Relaxed structures: Pt(001) on BaO(001) (rock salt structure)

The metal film is strained to fit the substrate, and the learned potential PET-MAD placed it. DFT then relaxed the substrate's upper half and the film's two nearest planes, with the rest of the film rigid.

The substrate's slab alone (15 Ba and 15 O atoms), relaxed in r2SCAN+rVV10:
30
Lattice="3.9016 7.8033 0 -7.8033 3.9016 0 0 0 25.3089" pbc="T T F"
Ba -1.952 1.947 5.5
Ba -5.854 5.848 5.5
Ba -1.952 5.848 5.5
Ba 1.949 5.848 5.5
Ba -1.952 9.75 5.5
O -3.928 3.886 5.596
O -0.027 3.886 5.596
O -3.928 7.787 5.596
O -0.027 7.787 5.596
O 3.875 7.787 5.596
Ba 0 0 8.231
O -1.951 1.951 8.231
Ba -3.902 3.902 8.231
Ba 0 3.902 8.231
O -5.853 5.852 8.231
O -1.951 5.852 8.231
O 1.951 5.852 8.231
Ba -3.902 7.803 8.231
Ba 0 7.803 8.231
O -1.951 9.754 8.231
O -7.78 3.908 10.861
O -3.879 3.908 10.861
O 0.023 3.908 10.861
O -3.879 7.81 10.861
O 0.023 7.81 10.861
Ba -1.954 1.951 10.954
Ba -5.855 5.853 10.954
Ba -1.954 5.853 10.954
Ba 1.948 5.853 10.954
Ba -1.954 9.755 10.954

The strained film alone (40 Pt atoms), relaxed in r2SCAN+rVV10:
40
Lattice="3.9016 7.8033 0 -7.8033 3.9016 0 0 0 25.3089" pbc="T T F"
Pt -0.209 0.16 13.282
Pt 0.182 2.891 13.282
Pt -2.55 3.281 13.282
Pt -5.281 3.671 13.282
Pt 0.572 5.622 13.282
Pt -2.159 6.012 13.282
Pt -4.891 6.402 13.282
Pt 0.962 8.353 13.282
Pt -1.769 8.743 13.282
Pt -4.5 9.133 13.282
Pt -1.377 1.723 15.212
Pt -4.109 2.113 15.212
Pt 1.744 4.064 15.212
Pt -0.987 4.454 15.212
Pt -3.718 4.845 15.212
Pt -6.45 5.235 15.212
Pt 2.134 6.795 15.212
Pt -0.597 7.186 15.212
Pt -3.328 7.576 15.212
Pt -2.938 10.307 15.212
Pt -0.204 0.167 17.165
Pt 0.186 2.898 17.165
Pt -2.545 3.288 17.165
Pt -5.276 3.678 17.165
Pt 0.576 5.629 17.165
Pt -2.155 6.019 17.165
Pt -4.886 6.409 17.165
Pt 0.966 8.36 17.165
Pt -1.765 8.75 17.165
Pt -4.496 9.141 17.165
Pt -1.375 1.728 19.128
Pt -4.106 2.118 19.128
Pt 1.747 4.069 19.128
Pt -0.985 4.459 19.128
Pt -3.716 4.849 19.128
Pt -6.447 5.239 19.128
Pt 2.137 6.8 19.128
Pt -0.594 7.19 19.128
Pt -3.326 7.58 19.128
Pt -2.935 10.311 19.128
